Relaxed point defects in BiInO4 (Cmmm)

Each is one defect in a periodic cell, named by the atoms that it adds and removes. Nearby atoms may have rearranged, and its site needn't be the most stable one. Unless it was free, the lattice is the bulk crystal's, which may come from another functional.

One O vacancy (Bi8In8O31), relaxed in r2SCAN:
47
Lattice="6.7944 0 6.693 -6.7944 0 6.693 0 -7.052 -6.693" pbc="T T T"
O 0.103 -5.676 -4.923
O -0.018 -5.711 -1.65
In 0.01 -3.515 -1.679
Bi -3.385 -3.54 0
O -1.326 -3.524 0
O 1.35 -3.496 0
O -0.018 -5.711 1.65
O -3.418 -4.917 1.656
O 3.408 -4.853 1.663
In 0.01 -3.515 1.679
O -3.386 -2.199 1.663
O 3.377 -2.135 1.656
O 0.103 -1.376 1.77
O -5.439 -3.526 3.347
Bi -3.397 -3.526 3.347
O -1.349 -3.526 3.347
O 1.355 -3.526 3.347
Bi 3.397 -3.526 3.347
O 5.445 -3.526 3.347
O -1.957 0 3.257
Bi 0.105 0 3.348
O 2.171 0 3.368
O 0.103 -5.676 4.923
In -3.192 0 4.89
O -3.386 -4.853 5.03
O 3.377 -4.917 5.037
In 0.01 -3.537 5.014
O 3.408 -2.199 5.03
O -3.418 -2.135 5.037
O -0.018 -1.341 5.043
In 3.472 0 5.066
O 1.35 -3.556 6.693
Bi -3.385 -3.512 6.693
O -1.326 -3.528 6.693
Bi -6.695 0 6.693
O -2.143 0 6.693
Bi 0.026 0 6.693
O 2.091 0 6.693
O 4.83 0 6.693
O -0.018 -1.341 8.343
In 3.472 0 8.32
In 0.01 -3.537 8.372
In -3.192 0 8.496
Bi 0.105 0 10.038
O 2.171 0 10.018
O -1.957 0 10.129
O 0.103 -1.376 11.616
